Relaxed structures: amorphous Al0.5Ga0.5O1.09N0.27 on GaN

The learned potential PET-MAD made the insulator by melting and quenching. DFT then relaxed each cell, the stacks only partly.

A periodic stack with two interfaces, and hydrogen caps where the channel is cut (Al29Ga149H18N138O69), relaxed in r2SCAN:
403
Lattice="9.5674 5.5237 0 -9.5674 5.5237 0 0 0 47.8937" pbc="T T T"
Ga -9.518 5.514 0.027
Ga -3.135 5.535 0.008
Ga 4.791 8.251 0.041
Ga -1.548 2.746 0.059
Ga 1.596 2.779 0.139
Ga 4.832 2.83 0.147
Ga 6.411 5.503 0.093
N 0.029 7.384 0.5
N -7.904 4.643 0.631
N -4.755 4.608 0.622
N -1.52 4.612 0.581
N 1.615 4.644 0.617
N -1.536 10.125 0.643
N 0.026 1.82 0.699
N -3.155 1.85 0.671
N 3.213 1.883 0.671
N 4.787 4.669 0.726
N -3.153 7.362 0.656
N 3.187 7.357 0.657
Ga 0 7.366 2.522
Ga -3.186 1.843 2.612
Ga -0.001 1.833 2.631
Ga -7.961 4.608 2.588
Ga -4.782 4.606 2.58
Ga -1.578 4.609 2.567
Ga 1.594 4.622 2.581
Ga 4.777 4.619 2.64
Ga -6.375 7.363 2.618
Ga -3.176 7.363 2.596
Ga 3.186 7.361 2.599
Ga -1.583 10.12 2.59
N 0 0 3.237
N -4.784 2.762 3.237
N -1.595 2.762 3.237
N 1.595 2.762 3.237
N 4.784 2.762 3.237
N -6.378 5.524 3.237
N -3.189 5.524 3.237
N 0 5.524 3.237
N 3.189 5.524 3.237
N 6.378 5.524 3.237
N -1.595 8.286 3.237
N 1.595 8.286 3.237
Ga 0 0 5.194
Ga -4.784 2.762 5.194
Ga -1.595 2.762 5.194
Ga 1.595 2.762 5.194
Ga 4.784 2.762 5.194
Ga -6.378 5.524 5.194
Ga -3.189 5.524 5.194
Ga 0 5.524 5.194
Ga 3.189 5.524 5.194
Ga 6.378 5.524 5.194
Ga -1.595 8.286 5.194
Ga 1.595 8.286 5.194
N -3.189 1.841 5.835
N 0 1.841 5.835
N 3.189 1.841 5.835
N -7.973 4.603 5.835
N -4.784 4.603 5.835
N -1.595 4.603 5.835
N 1.595 4.603 5.835
N 4.784 4.603 5.835
N 7.973 4.603 5.835
N -3.189 7.365 5.835
N 0 7.365 5.835
N 3.189 7.365 5.835
Ga -3.189 1.841 7.792
Ga 0 1.841 7.792
Ga 3.189 1.841 7.792
Ga -7.973 4.603 7.792
Ga -4.784 4.603 7.792
Ga -1.595 4.603 7.792
Ga 1.595 4.603 7.792
Ga 4.784 4.603 7.792
Ga 7.973 4.603 7.792
Ga -3.189 7.365 7.792
Ga 0 7.365 7.792
Ga 3.189 7.365 7.792
N 0 0 8.432
N -4.784 2.762 8.432
N -1.595 2.762 8.432
N 1.595 2.762 8.432
N 4.784 2.762 8.432
N -6.378 5.524 8.432
N -3.189 5.524 8.432
N 0 5.524 8.432
N 3.189 5.524 8.432
N 6.378 5.524 8.432
N -1.595 8.286 8.432
N 1.595 8.286 8.432
Ga 0 0 10.389
Ga -4.784 2.762 10.389
Ga -1.595 2.762 10.389
Ga 1.595 2.762 10.389
Ga 4.784 2.762 10.389
Ga -6.378 5.524 10.389
Ga -3.189 5.524 10.389
Ga 0 5.524 10.389
Ga 3.189 5.524 10.389
Ga 6.378 5.524 10.389
Ga -1.595 8.286 10.389
Ga 1.595 8.286 10.389
N -3.189 1.841 11.029
N 0 1.841 11.029
N 3.189 1.841 11.029
N -7.973 4.603 11.029
N -4.784 4.603 11.029
N -1.595 4.603 11.029
N 1.595 4.603 11.029
N 4.784 4.603 11.029
N 7.973 4.603 11.029
N -3.189 7.365 11.029
N 0 7.365 11.029
N 3.189 7.365 11.029
H -3.189 1.841 12.049
H 0 1.841 12.049
H 3.189 1.841 12.049
H -7.973 4.603 12.049
H -1.595 4.603 12.049
H 4.784 4.603 12.049
H -3.189 7.365 12.049
H 0 7.365 12.049
H 3.189 7.365 12.049
H -3.189 1.841 16.009
H 0 1.841 16.009
H 3.189 1.841 16.009
H -7.973 4.603 16.009
H -1.595 4.603 16.009
H 4.784 4.603 16.009
H -3.189 7.365 16.009
H 0 7.365 16.009
H 3.189 7.365 16.009
N -3.189 1.841 17.029
N 0 1.841 17.029
N 3.189 1.841 17.029
N -7.973 4.603 17.029
N -4.784 4.603 17.029
N -1.595 4.603 17.029
N 1.595 4.603 17.029
N 4.784 4.603 17.029
N 7.973 4.603 17.029
N -3.189 7.365 17.029
N 0 7.365 17.029
N 3.189 7.365 17.029
Ga 0 0 17.669
Ga -4.784 2.762 17.669
Ga -1.595 2.762 17.669
Ga 1.595 2.762 17.669
Ga 4.784 2.762 17.669
Ga -6.378 5.524 17.669
Ga -3.189 5.524 17.669
Ga 0 5.524 17.669
Ga 3.189 5.524 17.669
Ga 6.378 5.524 17.669
Ga -1.595 8.286 17.669
Ga 1.595 8.286 17.669
N 0 0 19.626
N -4.784 2.762 19.626
N -1.595 2.762 19.626
N 1.595 2.762 19.626
N 4.784 2.762 19.626
N -6.378 5.524 19.626
N -3.189 5.524 19.626
N 0 5.524 19.626
N 3.189 5.524 19.626
N 6.378 5.524 19.626
N -1.595 8.286 19.626
N 1.595 8.286 19.626
Ga -3.189 1.841 20.266
Ga 0 1.841 20.266
Ga 3.189 1.841 20.266
Ga -7.973 4.603 20.266
Ga -4.784 4.603 20.266
Ga -1.595 4.603 20.266
Ga 1.595 4.603 20.266
Ga 4.784 4.603 20.266
Ga 7.973 4.603 20.266
Ga -3.189 7.365 20.266
Ga 0 7.365 20.266
Ga 3.189 7.365 20.266
N -3.189 1.841 22.223
N 0 1.841 22.223
N 3.189 1.841 22.223
N -7.973 4.603 22.223
N -4.784 4.603 22.223
N -1.595 4.603 22.223
N 1.595 4.603 22.223
N 4.784 4.603 22.223
N 7.973 4.603 22.223
N -3.189 7.365 22.223
N 0 7.365 22.223
N 3.189 7.365 22.223
Ga 0 0 22.863
Ga -4.784 2.762 22.863
Ga -1.595 2.762 22.863
Ga 1.595 2.762 22.863
Ga 4.784 2.762 22.863
Ga -6.378 5.524 22.863
Ga -3.189 5.524 22.863
Ga 0 5.524 22.863
Ga 3.189 5.524 22.863
Ga 6.378 5.524 22.863
Ga -1.595 8.286 22.863
Ga 1.595 8.286 22.863
N 0 0 24.82
N -4.784 2.762 24.82
N -1.595 2.762 24.82
N 1.595 2.762 24.82
N 4.784 2.762 24.82
N -6.378 5.524 24.82
N -3.189 5.524 24.82
N 0 5.524 24.82
N 3.189 5.524 24.82
N 6.378 5.524 24.82
N -1.595 8.286 24.82
N 1.595 8.286 24.82
Ga 3.194 1.846 25.444
Ga 0.001 1.84 25.454
Ga -4.782 4.6 25.48
Ga -1.606 4.612 25.49
Ga 1.574 4.611 25.477
Ga 4.784 4.606 25.452
Ga -3.182 7.353 25.513
Ga -0.009 7.352 25.505
Ga 3.183 7.37 25.456
Ga 6.366 7.366 25.467
Ga -1.594 10.12 25.467
Ga 1.59 10.117 25.457
N 0.008 1.842 27.404
N 3.191 1.86 27.385
N -4.851 4.569 27.416
N -1.677 4.588 27.415
N 1.532 4.618 27.436
N 4.76 4.615 27.4
N 3.141 7.351 27.398
N 6.321 7.359 27.421
N -1.603 10.119 27.39
N 1.572 10.086 27.402
N -3.2 7.325 27.487
N -0.03 7.308 27.456
Ga -1.623 2.749 27.98
Ga 1.59 2.79 27.994
Ga -6.417 5.531 27.978
Ga 3.144 5.527 27.974
Ga 6.372 5.518 28.018
Ga -4.771 8.286 28.024
Ga -0.005 11.026 28.035
Ga 1.547 8.245 28.057
Ga 4.722 8.257 28.097
Ga -3.279 5.463 28.217
Ga -0.112 5.475 28.221
Ga -1.586 8.258 28.161
O -1.637 2.56 29.83
O -6.492 5.695 29.842
O 1.989 2.741 29.882
O 4.824 3.184 29.884
O 3.041 5.529 29.886
O 6.55 5.508 29.891
O 4.243 8.169 29.919
O -0.396 5.133 29.978
N -9.391 5.6 29.95
O 1.491 8.116 29.97
N -1.515 8.427 30.024
N -3.506 5.048 30.053
Ga -1.475 0.873 30.543
Al 1.678 1.078 30.503
Al 3.273 3.852 30.502
Ga -1.895 4.288 30.607
Ga -3.047 9.256 30.607
Ga -5.178 4.498 30.669
Al 2.898 7.196 30.656
Ga 0.051 9.204 30.682
N -6.273 4.112 32.105
O 3.596 3.834 32.199
O 1.489 1.259 32.269
O 7.917 6.331 32.342
O -1.912 3.729 32.448
O 2.915 6.714 32.414
O 6.53 3.865 32.476
O 0.186 9.685 32.513
O 0.877 4.125 32.778
Ga -7.683 5.011 32.894
O -0.663 6.715 33.054
Al 4.989 3.64 33.295
Ga -0.716 4.874 33.32
Ga 3.536 8.262 33.294
Ga -2.353 2.111 33.472
Al 1.015 2.503 33.504
Ga 2.531 4.957 33.469
Ga 8.129 4.705 33.581
O -4.271 2.785 34.003
Ga -2.34 7.142 33.974
O 4.32 4.952 34.305
N -4.187 7.657 34.385
O -0.502 2.37 34.488
O 2.426 2.912 34.458
O -6.879 5.713 34.55
Ga 0.435 7.569 34.476
O 1.971 8.733 34.464
O -1.329 8.565 34.642
O -1.962 5.372 34.727
O 1.433 5.774 34.779
N 7.016 6.059 34.756
Al -6.022 7.202 34.955
O 0.076 10.803 35.094
Al 5.384 5.638 35.483
Al -1.005 1.045 35.625
Al -7.901 4.668 35.573
Al -4.331 3.181 35.725
O 4.53 7.102 36.228
Al -3.848 7.931 36.251
O -2.688 3.163 36.438
O 0.628 7.466 36.398
O -4.949 4.566 36.501
Ga -2.024 4.974 36.518
Ga 1.206 5.63 36.643
N -5.619 7.5 36.786
N 5.551 4.245 36.864
O -2.591 6.888 36.959
N -7.7 5.036 37.352
N -0.456 5.164 37.506
Ga -5.952 5.72 37.533
Ga -0.849 7.444 37.49
N -1.329 0.916 37.552
Al 3.872 3.642 37.607
O -1.034 9.288 37.685
Ga 7.068 4.837 37.794
N 2.798 5.238 37.763
Al 3.806 6.84 37.81
Al -2.544 2.298 38.011
Ga 0.19 10.764 38.033
O 5.488 6.898 38.62
O 2.862 8.009 38.822
O -2.588 3.612 39.096
O -5.137 5.869 39.248
O 0.006 7.203 39.182
Ga -0.47 5.31 39.416
O 3.666 3.34 39.452
Al 2.599 4.834 39.63
Al 1.192 8.388 39.574
O 6.906 4.848 39.756
O 0.358 9.963 39.85
Ga -3.714 4.732 39.995
Al 5.612 5.967 40.148
O 1.024 4.659 40.269
O -2.06 5.668 40.426
O 3.814 6.017 40.376
Ga -5.679 7.247 40.444
Al 3.582 7.868 40.459
Al -1.215 9.847 40.729
N -4.956 3.734 41.173
O 1.962 8.053 41.172
O -1.575 8.366 41.444
O -4.219 6.71 41.564
O 6.089 6.751 41.591
Al -2.386 6.899 41.645
N -7.084 6.942 41.801
O 8.738 5.607 41.986
Ga -5.672 5.286 42.407
Al -8.648 5.9 42.447
Ga -4.172 2.877 42.771
Al 7.13 6.007 42.82
Al 2.06 8.298 42.895
Al 1.854 2.803 43.028
O -1.592 6.164 43.237
N -7.622 4.58 43.288
O 3.693 7.748 43.505
O 1.086 4.376 43.576
O 0.586 1.668 43.709
N -4.318 4.671 43.665
O 6.61 4.665 43.716
O -2.761 1.996 43.765
Ga 0.052 5.909 44.036
O 1.347 7.175 44.009
O 3.003 3.08 44.321
Ga -3.065 5.988 44.323
O -3.927 7.58 44.288
Al 6.362 3.714 45.164
Al 1.862 4.329 45.249
Ga -7.674 4.816 45.193
Al 3.078 7.32 45.183
Al -5.467 7.524 45.158
Al 0.098 1.794 45.42
Ga -4.786 4.372 45.472
Ga 6.386 7.155 45.505
O 0.272 5.318 45.837
O 2.944 5.658 45.945
N -6.105 5.785 45.887
O -9.151 5.675 46.038
N 4.775 8.063 46.021
O -1.875 8.415 45.985
O -1.471 2.264 46.122
O -3.162 5.25 46.064
O 2.102 8.635 46.055
O 1.293 2.873 46.188
O 6.331 5.435 46.156
O 4.789 3.177 46.263
Ga 0.047 5.537 47.702
Ga -1.598 8.309 47.747
Ga -6.313 5.604 47.845
Ga 3.223 5.538 47.872
Ga 1.653 8.339 47.873

A periodic stack with two interfaces, and hydrogen caps where the channel is cut (Al29Ga149H18N138O69), relaxed in r2SCAN:
403
Lattice="9.5674 5.5237 0 -9.5674 5.5237 0 0 0 47.6183" pbc="T T T"
Ga 6.387 5.432 0.004
Ga -3.116 5.575 0.035
Ga -4.812 8.147 0.005
Ga 4.859 8.236 0.021
Ga -1.559 8.341 0.035
Ga -0.042 0.042 0.07
Ga -1.589 2.739 0.074
Ga 3.257 5.448 0.106
Ga 0.025 5.554 0.073
N -4.802 4.63 0.448
N 3.1 1.809 0.561
N 3.248 7.328 0.609
N 0.059 7.404 0.622
N 1.578 10.11 0.588
N -0.005 1.875 0.714
N 4.803 4.492 0.689
N -1.562 4.61 0.682
N 1.604 4.634 0.683
N 6.401 7.302 0.675
N -3.158 7.38 0.66
N -1.592 10.122 0.722
Ga 3.168 1.831 2.539
Ga -7.969 4.603 2.549
Ga -4.799 4.616 2.52
Ga 0.002 1.849 2.622
Ga -1.588 4.603 2.616
Ga 1.593 4.6 2.614
Ga 4.793 4.585 2.612
Ga 7.972 4.604 2.625
Ga -3.186 7.375 2.605
Ga 0.012 7.378 2.582
Ga 3.191 7.362 2.585
Ga 6.384 7.351 2.607
N 0 0 3.237
N -4.784 2.762 3.237
N -1.595 2.762 3.237
N 1.595 2.762 3.237
N 4.784 2.762 3.237
N -6.378 5.524 3.237
N -3.189 5.524 3.237
N 0 5.524 3.237
N 3.189 5.524 3.237
N 6.378 5.524 3.237
N -1.595 8.286 3.237
N 1.595 8.286 3.237
Ga 0 0 5.194
Ga -4.784 2.762 5.194
Ga -1.595 2.762 5.194
Ga 1.595 2.762 5.194
Ga 4.784 2.762 5.194
Ga -6.378 5.524 5.194
Ga -3.189 5.524 5.194
Ga 0 5.524 5.194
Ga 3.189 5.524 5.194
Ga 6.378 5.524 5.194
Ga -1.595 8.286 5.194
Ga 1.595 8.286 5.194
N -3.189 1.841 5.835
N 0 1.841 5.835
N 3.189 1.841 5.835
N -7.973 4.603 5.835
N -4.784 4.603 5.835
N -1.595 4.603 5.835
N 1.595 4.603 5.835
N 4.784 4.603 5.835
N 7.973 4.603 5.835
N -3.189 7.365 5.835
N 0 7.365 5.835
N 3.189 7.365 5.835
Ga -3.189 1.841 7.792
Ga 0 1.841 7.792
Ga 3.189 1.841 7.792
Ga -7.973 4.603 7.792
Ga -4.784 4.603 7.792
Ga -1.595 4.603 7.792
Ga 1.595 4.603 7.792
Ga 4.784 4.603 7.792
Ga 7.973 4.603 7.792
Ga -3.189 7.365 7.792
Ga 0 7.365 7.792
Ga 3.189 7.365 7.792
N 0 0 8.432
N -4.784 2.762 8.432
N -1.595 2.762 8.432
N 1.595 2.762 8.432
N 4.784 2.762 8.432
N -6.378 5.524 8.432
N -3.189 5.524 8.432
N 0 5.524 8.432
N 3.189 5.524 8.432
N 6.378 5.524 8.432
N -1.595 8.286 8.432
N 1.595 8.286 8.432
Ga 0 0 10.389
Ga -4.784 2.762 10.389
Ga -1.595 2.762 10.389
Ga 1.595 2.762 10.389
Ga 4.784 2.762 10.389
Ga -6.378 5.524 10.389
Ga -3.189 5.524 10.389
Ga 0 5.524 10.389
Ga 3.189 5.524 10.389
Ga 6.378 5.524 10.389
Ga -1.595 8.286 10.389
Ga 1.595 8.286 10.389
N -3.189 1.841 11.029
N 0 1.841 11.029
N 3.189 1.841 11.029
N -7.973 4.603 11.029
N -4.784 4.603 11.029
N -1.595 4.603 11.029
N 1.595 4.603 11.029
N 4.784 4.603 11.029
N 7.973 4.603 11.029
N -3.189 7.365 11.029
N 0 7.365 11.029
N 3.189 7.365 11.029
H -3.189 1.841 12.049
H 0 1.841 12.049
H 3.189 1.841 12.049
H -7.973 4.603 12.049
H -1.595 4.603 12.049
H 4.784 4.603 12.049
H -3.189 7.365 12.049
H 0 7.365 12.049
H 3.189 7.365 12.049
H -3.189 1.841 16.009
H 0 1.841 16.009
H 3.189 1.841 16.009
H -7.973 4.603 16.009
H -1.595 4.603 16.009
H 4.784 4.603 16.009
H -3.189 7.365 16.009
H 0 7.365 16.009
H 3.189 7.365 16.009
N -3.189 1.841 17.029
N 0 1.841 17.029
N 3.189 1.841 17.029
N -7.973 4.603 17.029
N -4.784 4.603 17.029
N -1.595 4.603 17.029
N 1.595 4.603 17.029
N 4.784 4.603 17.029
N 7.973 4.603 17.029
N -3.189 7.365 17.029
N 0 7.365 17.029
N 3.189 7.365 17.029
Ga 0 0 17.669
Ga -4.784 2.762 17.669
Ga -1.595 2.762 17.669
Ga 1.595 2.762 17.669
Ga 4.784 2.762 17.669
Ga -6.378 5.524 17.669
Ga -3.189 5.524 17.669
Ga 0 5.524 17.669
Ga 3.189 5.524 17.669
Ga 6.378 5.524 17.669
Ga -1.595 8.286 17.669
Ga 1.595 8.286 17.669
N 0 0 19.626
N -4.784 2.762 19.626
N -1.595 2.762 19.626
N 1.595 2.762 19.626
N 4.784 2.762 19.626
N -6.378 5.524 19.626
N -3.189 5.524 19.626
N 0 5.524 19.626
N 3.189 5.524 19.626
N 6.378 5.524 19.626
N -1.595 8.286 19.626
N 1.595 8.286 19.626
Ga -3.189 1.841 20.266
Ga 0 1.841 20.266
Ga 3.189 1.841 20.266
Ga -7.973 4.603 20.266
Ga -4.784 4.603 20.266
Ga -1.595 4.603 20.266
Ga 1.595 4.603 20.266
Ga 4.784 4.603 20.266
Ga 7.973 4.603 20.266
Ga -3.189 7.365 20.266
Ga 0 7.365 20.266
Ga 3.189 7.365 20.266
N -3.189 1.841 22.223
N 0 1.841 22.223
N 3.189 1.841 22.223
N -7.973 4.603 22.223
N -4.784 4.603 22.223
N -1.595 4.603 22.223
N 1.595 4.603 22.223
N 4.784 4.603 22.223
N 7.973 4.603 22.223
N -3.189 7.365 22.223
N 0 7.365 22.223
N 3.189 7.365 22.223
Ga 0 0 22.863
Ga -4.784 2.762 22.863
Ga -1.595 2.762 22.863
Ga 1.595 2.762 22.863
Ga 4.784 2.762 22.863
Ga -6.378 5.524 22.863
Ga -3.189 5.524 22.863
Ga 0 5.524 22.863
Ga 3.189 5.524 22.863
Ga 6.378 5.524 22.863
Ga -1.595 8.286 22.863
Ga 1.595 8.286 22.863
N 0 0 24.82
N -4.784 2.762 24.82
N -1.595 2.762 24.82
N 1.595 2.762 24.82
N 4.784 2.762 24.82
N -6.378 5.524 24.82
N -3.189 5.524 24.82
N 0 5.524 24.82
N 3.189 5.524 24.82
N 6.378 5.524 24.82
N -1.595 8.286 24.82
N 1.595 8.286 24.82
Ga 0.001 1.844 25.416
Ga -3.201 1.857 25.419
Ga 4.768 4.604 25.449
Ga -1.591 10.122 25.425
Ga -4.786 4.6 25.5
Ga -1.592 4.616 25.457
Ga 1.593 4.611 25.518
Ga -6.377 7.36 25.486
Ga -3.189 7.367 25.488
Ga -0.001 7.368 25.476
Ga 3.198 7.366 25.485
Ga 1.601 10.118 25.472
N -3.222 1.89 27.328
N -0.006 1.852 27.327
N 7.972 4.62 27.345
N -1.586 4.632 27.393
N 4.744 4.627 27.393
N -0.009 7.393 27.425
N 3.208 7.373 27.439
N 1.596 10.104 27.439
N -4.799 4.607 27.47
N 1.585 4.631 27.526
N -6.374 7.358 27.457
N -3.194 7.386 27.463
Ga -0.001 0.035 27.94
Ga -1.597 2.761 27.9
Ga 6.36 5.566 27.866
Ga 4.762 2.811 28.044
Ga 1.559 2.742 28.081
Ga -6.407 5.515 28.115
Ga -3.178 5.511 28.086
Ga -0.035 5.574 28.132
Ga 3.196 5.564 28.148
Ga 1.607 8.246 28.079
Ga -1.581 8.343 28.074
Ga 4.797 8.276 28.151
O -1.734 2.81 29.728
O 6.593 5.757 29.657
O 1.417 2.281 29.792
O -0.071 10.964 29.784
O 4.927 3.032 29.934
O 1.639 7.758 29.907
O -6.49 5.17 30.002
N -3.209 5.542 30.035
O 3.485 5.661 30.019
O -0.415 5.787 29.955
N -1.633 8.517 30.03
N -4.68 2.706 30.113
Al 7.961 4.865 30.48
Ga -3.162 7.437 30.451
Al -2.925 1.827 30.693
Ga -1.554 4.399 30.705
Ga -4.736 4.573 30.697
Ga -8.155 5.265 30.941
Ga 3.281 7.479 30.909
Ga -0.059 7.633 30.851
Al 4.159 4.326 30.997
Al 1.308 2.748 31.415
O 0.517 9.359 31.719
O 2.79 3.545 31.811
O -0.024 3.886 31.837
O 7.489 5.993 31.776
O -2.753 3.161 31.977
O 1.488 1.12 32.271
O -3.303 7.5 32.267
O -4.911 5.23 32.462
N 4.759 4.973 32.635
N 2.994 8.211 32.675
N -0.28 7.05 32.807
Ga 0.109 5.177 33.219
Ga 6.421 5.395 33.218
Al -4.487 6.716 33.325
Ga 1.197 8.433 33.349
Ga 3.33 4.096 33.546
Al -1.977 7.668 33.463
Ga -5.416 3.805 33.632
Ga -2.253 2.808 33.705
O -1.983 9.388 33.785
O 3.969 2.35 34.118
Ga -7.771 6.191 34.087
O 0.72 10.179 34.193
N 1.651 4.64 34.305
N -1.185 4.257 34.405
N 7.489 6.541 34.375
Al 8.64 4.99 34.588
O -3.856 3.576 34.701
O -6.232 5.215 34.717
N -3.156 6.824 34.731
O 1.203 1.978 35.227
Ga -2.647 5.099 35.311
O 1.472 7.689 35.259
Al 0.23 3.556 35.465
Ga 1.759 5.873 35.696
Ga -4.489 7.951 35.717
O 4.974 4.174 36.14
Al -1.939 1.162 36.22
O 8.419 5.059 36.345
Al -6.287 5.331 36.523
O -0.78 2.427 36.553
O 0.397 4.97 36.678
O -7.958 5.464 36.902
O 3.08 6.4 36.914
O -5.163 6.663 36.904
O 6.03 6.91 36.915
Ga 2.234 8.248 36.862
Al 0.869 1.551 37.091
O -3.129 4.824 37.109
Ga -4.028 3.162 37.205
Ga 4.724 5.554 37.275
N -5.842 3.727 37.398
O 0.678 8.544 37.908
Al -0.27 10.125 37.857
O 1.625 2.855 37.968
Al -3.967 6.127 38.132
O -0.12 0.742 38.414
Ga 0.63 4.289 38.409
O -2.976 7.324 38.742
O -1.715 9.874 38.973
O -3.851 3.055 39.106
O 4.961 5.419 39.151
O 1.59 5.656 39.321
O -0.771 3.448 39.417
Al -5.564 3.738 39.386
O -5.031 5.494 39.41
Ga 0.918 7.474 39.497
Al -0.227 1.75 39.792
Al -2.061 8.304 39.793
Al 6.665 5.297 39.986
O 2.437 8.443 40.012
Al -2.424 3.252 40.15
Ga 3.266 5.151 40.121
O -0.614 7.556 40.359
N -1.957 1.372 40.684
O 1.102 1.575 40.821
O 6.429 3.754 40.952
O -2.638 4.764 41.1
O -5.198 3.749 41.236
Ga -4.473 5.429 41.196
N 3.335 3.767 41.386
O 3.405 6.481 41.467
Al 3.08 8.204 41.699
Ga 1.883 2.641 42.047
Ga 5.023 2.984 42.023
Ga -1.14 1.27 42.425
Al -2.286 5.645 42.644
N -4.102 6.642 42.578
Al 3.518 5.346 42.863
N 0.22 2.222 43.272
O 2.58 8.816 43.27
O 2.862 1.801 43.402
O -1.254 6.735 43.42
O 4.83 4.216 43.483
O 1.946 5.052 43.519
O -2.068 4.152 43.667
O 7.339 6.177 43.757
O 4.369 6.802 43.824
O -0.035 9.931 43.892
Ga -5.405 6.274 44.24
O -4.764 4.445 44.403
Al 1.542 9.656 44.515
Ga -0.591 3.243 44.619
Al 3.793 8.363 44.592
Ga 1.455 1.542 44.718
Al 5.893 6.539 44.727
Al 8.161 4.811 44.958
Al -3.149 4.125 45.086
Al -1.224 6.766 45.111
Al 4.803 4.049 45.227
Al 1.674 4.848 45.175
N -7.02 5.631 45.384
N 1.089 3.158 45.709
O -4.865 7.897 45.731
O 2.254 8.427 45.707
N 6.276 5.062 45.765
O -2.65 5.72 45.821
O 0.219 5.814 45.798
O 5.221 8.004 45.759
O -1.361 8.414 45.799
O -1.921 3.017 45.883
O 3.329 4.989 45.893
O -0.423 0.369 45.962
Ga -6.534 5.544 47.308
Ga 1.688 8.282 47.532
Ga 1.5 2.821 47.563
